Relaxed structures: amorphous Al0.6Si0.4N1.13 on 4H-SiC

The learned potential PET-MAD made the insulator by melting and quenching. DFT then relaxed each cell, the stacks only partly.

A periodic stack with two interfaces, and hydrogen caps where the channel is cut (Al36C120H24N76Si144), relaxed in r2SCAN:
400
Lattice="9.2284 5.328 0 -9.2284 5.328 0 0 0 45.1149" pbc="T T T"
Si -1.57 2.643 0
Si 1.499 2.64 0.025
Si 1.507 7.963 0.033
Si -1.576 7.97 0.075
Si -0.028 10.61 0.077
C -3.122 1.809 0.609
C -0.042 1.752 0.647
C 3.052 1.772 0.598
C -1.565 4.42 0.597
C 1.549 4.425 0.605
C 7.654 4.434 0.648
C -4.642 4.459 0.604
C 4.617 4.457 0.581
C -3.106 7.081 0.644
C -0.021 7.065 0.634
C 3.046 7.076 0.604
C 1.528 9.739 0.669
Si -3.083 1.785 2.505
Si -0.011 1.771 2.529
Si 3.072 1.774 2.499
Si -4.619 4.446 2.501
Si -1.545 4.435 2.503
Si 1.549 4.438 2.503
Si 4.614 4.446 2.488
Si 7.68 4.441 2.525
Si -3.083 7.095 2.52
Si -0.001 7.093 2.52
Si 3.072 7.095 2.506
Si 1.541 9.76 2.53
C -1.538 0.888 3.142
C 1.538 0.888 3.142
C -6.152 3.552 3.142
C -3.076 3.552 3.142
C 0 3.552 3.142
C 3.076 3.552 3.142
C 6.152 3.552 3.142
C -4.614 6.216 3.142
C -1.538 6.216 3.142
C 1.538 6.216 3.142
C 4.614 6.216 3.142
C 0 8.88 3.142
Si -1.538 0.888 5.036
Si 1.538 0.888 5.036
Si -6.152 3.552 5.036
Si -3.076 3.552 5.036
Si 0 3.552 5.036
Si 3.076 3.552 5.036
Si 6.152 3.552 5.036
Si -4.614 6.216 5.036
Si -1.538 6.216 5.036
Si 1.538 6.216 5.036
Si 4.614 6.216 5.036
Si 0 8.88 5.036
C -3.076 1.776 5.666
C 0 1.776 5.666
C 3.076 1.776 5.666
C -7.69 4.44 5.666
C -4.614 4.44 5.666
C -1.538 4.44 5.666
C 1.538 4.44 5.666
C 4.614 4.44 5.666
C 7.69 4.44 5.666
C -3.076 7.104 5.666
C 0 7.104 5.666
C 3.076 7.104 5.666
Si -3.076 1.776 7.554
Si 0 1.776 7.554
Si 3.076 1.776 7.554
Si -7.69 4.44 7.554
Si -4.614 4.44 7.554
Si -1.538 4.44 7.554
Si 1.538 4.44 7.554
Si 4.614 4.44 7.554
Si 7.69 4.44 7.554
Si -3.076 7.104 7.554
Si 0 7.104 7.554
Si 3.076 7.104 7.554
C 0 0 8.178
C -4.614 2.664 8.178
C -1.538 2.664 8.178
C 1.538 2.664 8.178
C 4.614 2.664 8.178
C -6.152 5.328 8.178
C -3.076 5.328 8.178
C 0 5.328 8.178
C 3.076 5.328 8.178
C 6.152 5.328 8.178
C -1.538 7.992 8.178
C 1.538 7.992 8.178
Si 0 0 10.071
Si -4.614 2.664 10.071
Si -1.538 2.664 10.071
Si 1.538 2.664 10.071
Si 4.614 2.664 10.071
Si -6.152 5.328 10.071
Si -3.076 5.328 10.071
Si 0 5.328 10.071
Si 3.076 5.328 10.071
Si 6.152 5.328 10.071
Si -1.538 7.992 10.071
Si 1.538 7.992 10.071
C -3.076 1.776 10.702
C 0 1.776 10.702
C 3.076 1.776 10.702
C -7.69 4.44 10.702
C -4.614 4.44 10.702
C -1.538 4.44 10.702
C 1.538 4.44 10.702
C 4.614 4.44 10.702
C 7.69 4.44 10.702
C -3.076 7.104 10.702
C 0 7.104 10.702
C 3.076 7.104 10.702
H -3.076 1.776 11.772
H 0 1.776 11.772
H 3.076 1.776 11.772
H -7.69 4.44 11.772
H -4.614 4.44 11.772
H -1.538 4.44 11.772
H 1.538 4.44 11.772
H 4.614 4.44 11.772
H 7.69 4.44 11.772
H -3.076 7.104 11.772
H 0 7.104 11.772
H 3.076 7.104 11.772
H -3.076 1.776 15.632
H 0 1.776 15.632
H 3.076 1.776 15.632
H -7.69 4.44 15.632
H -4.614 4.44 15.632
H -1.538 4.44 15.632
H 1.538 4.44 15.632
H 4.614 4.44 15.632
H 7.69 4.44 15.632
H -3.076 7.104 15.632
H 0 7.104 15.632
H 3.076 7.104 15.632
C -3.076 1.776 16.702
C 0 1.776 16.702
C 3.076 1.776 16.702
C -7.69 4.44 16.702
C -4.614 4.44 16.702
C -1.538 4.44 16.702
C 1.538 4.44 16.702
C 4.614 4.44 16.702
C 7.69 4.44 16.702
C -3.076 7.104 16.702
C 0 7.104 16.702
C 3.076 7.104 16.702
Si 0 0 17.333
Si -4.614 2.664 17.333
Si -1.538 2.664 17.333
Si 1.538 2.664 17.333
Si 4.614 2.664 17.333
Si -6.152 5.328 17.333
Si -3.076 5.328 17.333
Si 0 5.328 17.333
Si 3.076 5.328 17.333
Si 6.152 5.328 17.333
Si -1.538 7.992 17.333
Si 1.538 7.992 17.333
C 0 0 19.227
C -4.614 2.664 19.227
C -1.538 2.664 19.227
C 1.538 2.664 19.227
C 4.614 2.664 19.227
C -6.152 5.328 19.227
C -3.076 5.328 19.227
C 0 5.328 19.227
C 3.076 5.328 19.227
C 6.152 5.328 19.227
C -1.538 7.992 19.227
C 1.538 7.992 19.227
Si -3.076 1.776 19.85
Si 0 1.776 19.85
Si 3.076 1.776 19.85
Si -7.69 4.44 19.85
Si -4.614 4.44 19.85
Si -1.538 4.44 19.85
Si 1.538 4.44 19.85
Si 4.614 4.44 19.85
Si 7.69 4.44 19.85
Si -3.076 7.104 19.85
Si 0 7.104 19.85
Si 3.076 7.104 19.85
C -3.076 1.776 21.738
C 0 1.776 21.738
C 3.076 1.776 21.738
C -7.69 4.44 21.738
C -4.614 4.44 21.738
C -1.538 4.44 21.738
C 1.538 4.44 21.738
C 4.614 4.44 21.738
C 7.69 4.44 21.738
C -3.076 7.104 21.738
C 0 7.104 21.738
C 3.076 7.104 21.738
Si -1.538 0.888 22.368
Si 1.538 0.888 22.368
Si -6.152 3.552 22.368
Si -3.076 3.552 22.368
Si 0 3.552 22.368
Si 3.076 3.552 22.368
Si 6.152 3.552 22.368
Si -4.614 6.216 22.368
Si -1.538 6.216 22.368
Si 1.538 6.216 22.368
Si 4.614 6.216 22.368
Si 0 8.88 22.368
C -1.538 0.888 24.262
C 1.538 0.888 24.262
C -6.152 3.552 24.262
C -3.076 3.552 24.262
C 0 3.552 24.262
C 3.076 3.552 24.262
C 6.152 3.552 24.262
C -4.614 6.216 24.262
C -1.538 6.216 24.262
C 1.538 6.216 24.262
C 4.614 6.216 24.262
C 0 8.88 24.262
Si 0.005 1.776 24.885
Si -7.689 4.446 24.894
Si -4.602 4.442 24.924
Si -1.539 4.441 24.918
Si 1.541 4.447 24.875
Si 4.622 4.44 24.876
Si -6.148 7.102 24.875
Si -3.072 7.093 24.901
Si 0.008 7.104 24.89
Si 3.077 7.115 24.894
Si 6.151 7.1 24.895
Si -1.54 9.764 24.898
C 4.639 4.444 26.749
C 1.566 4.47 26.749
C -6.126 7.108 26.741
C -3.067 1.773 26.782
C 0.026 1.787 26.753
C -7.678 4.469 26.79
C -3.053 7.088 26.792
C 0.032 7.111 26.778
C 3.091 7.147 26.772
C -1.53 9.755 26.8
C -1.52 4.442 26.853
C -4.573 4.455 26.87
Si -0.004 0.024 27.419
Si -1.51 2.628 27.412
Si 1.572 2.694 27.365
Si 0.046 5.337 27.387
Si 6.159 5.323 27.387
Si -6.137 5.351 27.386
Si 3.121 5.367 27.358
Si -4.584 7.998 27.381
Si -1.52 7.956 27.415
Si 1.558 8.036 27.442
Si -4.596 2.663 27.466
Si -3.03 5.353 27.572
N 1.812 2.821 29.048
N -0.106 0.073 29.147
N -1.484 2.497 29.136
N 3.215 5.45 29.066
N -4.572 7.928 29.103
N 0.117 5.4 29.184
N 6.146 5.365 29.224
N -6.154 5.451 29.174
N -1.517 7.789 29.162
N 4.614 7.928 29.221
N 1.346 8.187 29.171
N -2.955 5.195 29.404
Si 3.156 1.916 29.615
Si 0.055 7.199 29.694
Si -1.471 0.899 29.789
Al 1.797 4.528 29.766
Si 4.526 6.275 29.761
Al -1.414 4.138 29.872
Al -4.618 4.365 29.943
Al -7.814 4.65 29.877
Al -3.061 8.7 29.905
Al -2.153 6.385 30.924
N 2.963 1.888 31.261
N -0.037 7.068 31.385
N 4.461 6.04 31.465
N 7.653 6.119 31.465
N -2.803 7.986 31.604
N -1.376 4.539 31.707
N 1.902 4.652 31.661
N -4.972 4.581 31.777
N -7.758 4.883 31.861
Al 0.221 5.407 32.206
Si -6.123 5.798 32.176
Si 3.027 5.777 32.377
Al 6.083 6.006 32.363
Al 0.847 8.38 32.423
Al -0.147 0.407 32.551
Al 2.833 3.083 32.611
Al -5.047 3.142 32.851
N 2.55 7.406 32.922
Al -1.598 3.239 33.139
Si -2.263 8.553 33.113
N -3.369 2.277 33.336
N -0.57 9.226 33.442
N -0.135 2.007 33.61
N 6.048 4.61 33.567
N -5.753 6.843 33.601
N 3.271 4.655 33.834
N 0.375 5.736 33.987
N -2.623 7.208 34.307
N -1.919 4.265 34.721
Si 4.821 4.568 34.688
Si -4.492 6.948 34.729
Al -1.236 5.977 34.783
Al 2.368 7.479 34.816
Si 5.283 7.57 34.932
N -5.28 3.263 34.953
Al 1.591 4.838 34.993
Al -0.057 9.734 35.248
Si 0.204 2.015 35.293
N 4.94 3.161 35.685
N 1.329 8.667 35.689
N 5.119 6.01 35.816
N 0.921 0.584 35.931
N 1.026 3.374 35.988
Al -6.466 4.645 35.97
N -1.572 1.941 36.066
N -5.046 6.024 36.081
N 2.224 6.166 36.135
Al -2.331 8.043 36.07
Si -2.165 3.538 36.177
N 7.636 4.411 36.371
N -1.003 6.751 36.542
Si 6.743 5.914 36.666
Al 0.839 7.256 36.887
Al 4.197 2.426 37.254
Al 3.605 5.73 37.263
N -2.753 4.318 37.504
Si 1.465 3.6 37.674
Al -4.397 5.238 37.671
N 3.231 3.931 37.797
Al -7.889 5.998 37.777
N -6.32 4.755 37.911
Al -1.264 5.443 37.879
N 6.596 5.889 38.312
Al -1.339 9.88 38.302
N 0.42 4.752 38.371
N -3.922 6.847 38.428
N 1.337 2.217 38.649
N 1.204 7.759 38.619
N 3.855 6.252 39.016
N 0.409 10.253 38.962
Si 1.97 9.249 39.108
N -1.847 8.506 39.263
Al 3.72 4.406 39.638
Si -2.751 7.099 39.638
N -1.366 5.982 39.668
Al 5.645 6.373 39.845
Al 2.431 7.017 39.85
Al -0.208 7.586 39.94
Si 0.063 4.981 40.065
Si 1.443 2.461 40.368
N 2.716 8.748 40.586
Si 0.001 10.526 40.635
N 2.838 3.294 40.76
N 1.076 6.179 40.82
N 0.085 3.503 40.973
Al 6.726 3.984 40.957
N 5.018 4.845 40.956
N 7.657 5.708 40.951
N 1.219 0.93 41.17
N -3.104 7.518 41.211
N -0.147 8.907 41.239
N -3.378 2.209 41.341
Al 3.89 3.749 42.193
Si -2.13 1.302 42.268
Al 4.666 6.376 42.537
Al 2.876 8.962 42.465
Al -3.295 3.656 42.589
Al 1.438 6.09 42.635
Si 0.005 3.501 42.713
Si -3.078 7.101 42.816
Si -7.812 6.144 42.861
Si -0.143 8.771 42.899
N -1.541 2.727 43.247
N 3.149 5.365 43.198
N -6.422 5.294 43.336
N -3.104 5.408 43.292
N 1.38 7.92 43.35
N 1.266 2.467 43.404
N -4.844 2.814 43.358
N 0.116 5.059 43.384
N 6.192 5.669 43.362
N -4.449 7.992 43.405
N -1.565 7.947 43.457
N 0.042 10.467 43.452
Si 3.091 5.309 45.02
Si 6.159 5.371 45.05
Si 4.605 2.671 45.093
Si -6.19 5.319 45.065
Si -3.102 5.327 45.056
Si -0.017 5.274 45.096
Si 4.53 8.03 45.101

A periodic stack with two interfaces, and hydrogen caps where the channel is cut (Al36C120H24N76Si144), relaxed in r2SCAN:
400
Lattice="9.2284 5.328 0 -9.2284 5.328 0 0 0 45.0034" pbc="T T T"
Si -1.554 2.722 0.037
Si 1.521 2.724 -0.002
Si 4.636 2.713 0
Si -0.005 5.362 0.036
Si 3.084 5.38 0.005
Si 6.151 5.38 0.041
C -3.079 1.817 0.638
C -0.013 1.811 0.632
C 3.073 1.837 0.614
C -7.688 4.471 0.56
C -4.645 4.468 0.611
C -1.565 4.488 0.614
C 1.55 4.479 0.646
C 4.619 4.482 0.62
C 7.698 4.489 0.601
C -3.062 7.147 0.619
C -0.032 7.139 0.622
C 3.068 7.143 0.648
Si -3.074 1.781 2.524
Si -0.005 1.777 2.517
Si 3.077 1.789 2.506
Si -7.687 4.443 2.487
Si -4.627 4.442 2.501
Si 1.546 4.445 2.521
Si 4.613 4.445 2.517
Si 7.694 4.448 2.504
Si -1.546 4.452 2.512
Si -3.066 7.108 2.501
Si -0.013 7.109 2.503
Si 3.073 7.114 2.514
C -1.538 0.888 3.142
C 1.538 0.888 3.142
C -6.152 3.552 3.142
C -3.076 3.552 3.142
C 0 3.552 3.142
C 3.076 3.552 3.142
C 6.152 3.552 3.142
C -4.614 6.216 3.142
C -1.538 6.216 3.142
C 1.538 6.216 3.142
C 4.614 6.216 3.142
C 0 8.88 3.142
Si -1.538 0.888 5.036
Si 1.538 0.888 5.036
Si -6.152 3.552 5.036
Si -3.076 3.552 5.036
Si 0 3.552 5.036
Si 3.076 3.552 5.036
Si 6.152 3.552 5.036
Si -4.614 6.216 5.036
Si -1.538 6.216 5.036
Si 1.538 6.216 5.036
Si 4.614 6.216 5.036
Si 0 8.88 5.036
C -3.076 1.776 5.666
C 0 1.776 5.666
C 3.076 1.776 5.666
C -7.69 4.44 5.666
C -4.614 4.44 5.666
C -1.538 4.44 5.666
C 1.538 4.44 5.666
C 4.614 4.44 5.666
C 7.69 4.44 5.666
C -3.076 7.104 5.666
C 0 7.104 5.666
C 3.076 7.104 5.666
Si -3.076 1.776 7.554
Si 0 1.776 7.554
Si 3.076 1.776 7.554
Si -7.69 4.44 7.554
Si -4.614 4.44 7.554
Si -1.538 4.44 7.554
Si 1.538 4.44 7.554
Si 4.614 4.44 7.554
Si 7.69 4.44 7.554
Si -3.076 7.104 7.554
Si 0 7.104 7.554
Si 3.076 7.104 7.554
C 0 0 8.178
C -4.614 2.664 8.178
C -1.538 2.664 8.178
C 1.538 2.664 8.178
C 4.614 2.664 8.178
C -6.152 5.328 8.178
C -3.076 5.328 8.178
C 0 5.328 8.178
C 3.076 5.328 8.178
C 6.152 5.328 8.178
C -1.538 7.992 8.178
C 1.538 7.992 8.178
Si 0 0 10.071
Si -4.614 2.664 10.071
Si -1.538 2.664 10.071
Si 1.538 2.664 10.071
Si 4.614 2.664 10.071
Si -6.152 5.328 10.071
Si -3.076 5.328 10.071
Si 0 5.328 10.071
Si 3.076 5.328 10.071
Si 6.152 5.328 10.071
Si -1.538 7.992 10.071
Si 1.538 7.992 10.071
C -3.076 1.776 10.702
C 0 1.776 10.702
C 3.076 1.776 10.702
C -7.69 4.44 10.702
C -4.614 4.44 10.702
C -1.538 4.44 10.702
C 1.538 4.44 10.702
C 4.614 4.44 10.702
C 7.69 4.44 10.702
C -3.076 7.104 10.702
C 0 7.104 10.702
C 3.076 7.104 10.702
H -3.076 1.776 11.772
H 0 1.776 11.772
H 3.076 1.776 11.772
H -7.69 4.44 11.772
H -4.614 4.44 11.772
H -1.538 4.44 11.772
H 1.538 4.44 11.772
H 4.614 4.44 11.772
H 7.69 4.44 11.772
H -3.076 7.104 11.772
H 0 7.104 11.772
H 3.076 7.104 11.772
H -3.076 1.776 15.632
H 0 1.776 15.632
H 3.076 1.776 15.632
H -7.69 4.44 15.632
H -4.614 4.44 15.632
H -1.538 4.44 15.632
H 1.538 4.44 15.632
H 4.614 4.44 15.632
H 7.69 4.44 15.632
H -3.076 7.104 15.632
H 0 7.104 15.632
H 3.076 7.104 15.632
C -3.076 1.776 16.702
C 0 1.776 16.702
C 3.076 1.776 16.702
C -7.69 4.44 16.702
C -4.614 4.44 16.702
C -1.538 4.44 16.702
C 1.538 4.44 16.702
C 4.614 4.44 16.702
C 7.69 4.44 16.702
C -3.076 7.104 16.702
C 0 7.104 16.702
C 3.076 7.104 16.702
Si 0 0 17.333
Si -4.614 2.664 17.333
Si -1.538 2.664 17.333
Si 1.538 2.664 17.333
Si 4.614 2.664 17.333
Si -6.152 5.328 17.333
Si -3.076 5.328 17.333
Si 0 5.328 17.333
Si 3.076 5.328 17.333
Si 6.152 5.328 17.333
Si -1.538 7.992 17.333
Si 1.538 7.992 17.333
C 0 0 19.227
C -4.614 2.664 19.227
C -1.538 2.664 19.227
C 1.538 2.664 19.227
C 4.614 2.664 19.227
C -6.152 5.328 19.227
C -3.076 5.328 19.227
C 0 5.328 19.227
C 3.076 5.328 19.227
C 6.152 5.328 19.227
C -1.538 7.992 19.227
C 1.538 7.992 19.227
Si -3.076 1.776 19.85
Si 0 1.776 19.85
Si 3.076 1.776 19.85
Si -7.69 4.44 19.85
Si -4.614 4.44 19.85
Si -1.538 4.44 19.85
Si 1.538 4.44 19.85
Si 4.614 4.44 19.85
Si 7.69 4.44 19.85
Si -3.076 7.104 19.85
Si 0 7.104 19.85
Si 3.076 7.104 19.85
C -3.076 1.776 21.738
C 0 1.776 21.738
C 3.076 1.776 21.738
C -7.69 4.44 21.738
C -4.614 4.44 21.738
C -1.538 4.44 21.738
C 1.538 4.44 21.738
C 4.614 4.44 21.738
C 7.69 4.44 21.738
C -3.076 7.104 21.738
C 0 7.104 21.738
C 3.076 7.104 21.738
Si -1.538 0.888 22.368
Si 1.538 0.888 22.368
Si -6.152 3.552 22.368
Si -3.076 3.552 22.368
Si 0 3.552 22.368
Si 3.076 3.552 22.368
Si 6.152 3.552 22.368
Si -4.614 6.216 22.368
Si -1.538 6.216 22.368
Si 1.538 6.216 22.368
Si 4.614 6.216 22.368
Si 0 8.88 22.368
C -1.538 0.888 24.262
C 1.538 0.888 24.262
C -6.152 3.552 24.262
C -3.076 3.552 24.262
C 0 3.552 24.262
C 3.076 3.552 24.262
C 6.152 3.552 24.262
C -4.614 6.216 24.262
C -1.538 6.216 24.262
C 1.538 6.216 24.262
C 4.614 6.216 24.262
C 0 8.88 24.262
Si 0 1.768 24.886
Si -4.612 4.438 24.876
Si -1.535 4.43 24.889
Si 1.538 4.43 24.888
Si 4.618 4.434 24.915
Si -6.153 7.096 24.884
Si -3.078 7.105 24.902
Si 0.007 7.093 24.884
Si 3.075 7.091 24.904
Si 6.147 7.099 24.906
Si -1.544 9.764 24.894
Si 1.534 9.761 24.88
C -4.611 4.411 26.745
C 0.003 1.729 26.795
C -1.525 4.392 26.789
C 1.539 4.385 26.765
C 4.62 4.401 26.81
C -6.158 7.055 26.762
C -3.07 7.083 26.808
C 0.014 7.055 26.767
C 3.07 7.053 26.819
C 6.139 7.073 26.799
C -1.548 9.738 26.773
C 1.529 9.73 26.783
Si -1.541 2.602 27.393
Si 1.549 2.611 27.401
Si 3.082 5.249 27.449
Si -6.145 5.277 27.368
Si -3.069 5.289 27.371
Si 0.024 5.272 27.41
Si -4.629 7.957 27.445
Si -1.515 7.974 27.405
Si 1.535 7.95 27.385
Si 4.602 7.963 27.424
Si -0.023 10.602 27.377
Si 6.136 5.285 27.516
N -4.697 2.813 29.138
N -3.035 5.275 29.123
N -1.287 7.916 29.111
N -1.491 2.519 29.196
N 1.567 2.568 29.196
N 2.952 5.07 29.157
N -6.168 5.178 29.159
N 0.027 5.244 29.192
N 6.272 5.351 29.191
N -4.847 7.852 29.152
N 1.56 8.035 29.218
N -0.046 10.568 29.217
Al -3.093 3.444 29.849
Si 3.1 3.475 29.823
Al -4.587 6.145 29.828
Si 7.591 6.115 29.81
Al -1.509 6.209 29.79
Si 3.122 8.821 29.836
Al -7.651 6.101 29.942
Al 1.634 6.11 29.923
Si -0.073 8.835 29.861
Al 0.045 3.461 29.956
N 3.029 3.42 31.52
N 7.422 6.094 31.503
N 3.095 8.736 31.518
N -0.107 8.788 31.55
N -4.423 5.991 31.639
N -1.57 6.146 31.613
N -3 3.532 31.67
Si 5.936 5.194 31.708
N -7.516 5.906 31.696
N 0.061 3.405 31.786
N 1.597 6.147 31.761
N 5.956 3.548 32.023
Si -2.959 5.228 32.18
N 4.626 6.1 32.235
Al 0.024 5.231 32.339
Al -4.78 7.756 32.317
Al 1.501 7.982 32.335
Al 4.62 7.964 32.348
Al -1.673 7.991 32.362
Al -1.344 2.307 32.547
Al 3.05 5.083 32.495
Al 1.635 2.221 32.636
Al -8.76 5.071 32.837
Al -5.937 5.149 32.753
N -5.932 6.951 33.616
N 0.139 1.404 33.675
N 1.308 9.055 33.809
N -4.821 3.651 33.908
N -2.763 5.305 33.871
N -0.027 5.593 34.066
N -1.734 7.808 34.193
N -2.125 2.507 34.27
N 2.875 4.467 34.291
Si -3.189 3.835 34.54
Si -1.497 6.135 34.684
Si -0.516 2.157 35.077
Al 3.6 2.465 35.175
Al 1.186 4.933 35.233
Al 4.163 5.267 35.314
N 6.014 5.009 35.54
Al 0.987 8.517 35.545
Si -2.378 8.756 35.469
Al -5.299 3.4 35.724
N 0.469 3.317 35.884
Al 6.252 6.865 35.975
N 4.148 6.957 36.113
N -3.863 7.987 36.067
N -3.418 3.675 36.253
N 1.322 6.664 36.322
N -6.826 4.131 36.384
N -1.65 5.811 36.389
N -1.161 1.373 36.525
N -0.862 8.795 36.542
N -6.204 6.924 36.83
N 3.399 4.735 37.06
Si -7.167 5.55 37.12
Si 2.845 6.418 37.197
Al -0.427 6.937 37.211
Al 5.261 4.235 37.446
Si -2.501 4.654 37.374
Al -0.104 2.626 37.517
Al -4.309 6.865 37.454
Al 8.24 5.122 37.559
Al 2.834 3.2 37.902
N -8.448 5.633 38.201
N -3.609 5.477 38.377
N -1.467 3.622 38.516
N 6.47 5.227 38.459
N 4.587 2.895 38.641
N 1.196 3.306 38.732
N -0.283 6.445 38.904
N 2.81 6.856 38.875
Al -0.028 4.762 39.37
N -5.808 4.351 39.81
Al -7.65 4.963 39.889
Si -4.274 5.114 39.909
Al 0.919 7.344 39.877
Al 3.933 7.942 39.897
Si -1.815 2.961 40.127
Si 6.164 5.469 40.11
Si 4.583 2.869 40.325
Al 2.975 5.456 40.261
Si 1.508 2.814 40.356
N 3.021 3.622 40.628
N 0.58 8.965 40.618
N -1.903 1.304 40.71
N -3.273 3.775 40.655
N 4.586 6.317 40.837
N 1.525 1.216 40.908
N -0.189 3.555 40.927
N 5.886 3.913 40.944
N -4.429 6.56 40.927
N 1.467 6.035 41.041
Al 0.116 8.869 42.364
Al -1.506 1.021 42.49
Al -3.237 3.683 42.536
Si 1.565 1.066 42.586
Si 6.167 3.627 42.609
Si 4.559 6.302 42.616
Si -4.594 6.382 42.63
Si -0.045 3.651 42.671
Si 1.522 6.2 42.686
N 0.099 0.111 43.151
N -1.539 2.824 43.234
N 6.078 5.382 43.22
N -6.168 5.745 43.215
N -1.562 8.349 43.166
N 1.273 2.657 43.259
N 0.187 5.213 43.324
N -3.368 5.349 43.27
N 3.111 5.581 43.272
N 1.355 7.806 43.282
N 4.751 7.867 43.26
N -4.38 8.007 43.272
Si -1.537 8.048 44.9
Si 0.011 0.044 44.971
Si -4.638 2.689 44.983
Si -6.156 5.397 44.953
Si -3.122 5.383 44.975
Si 1.52 7.992 44.966
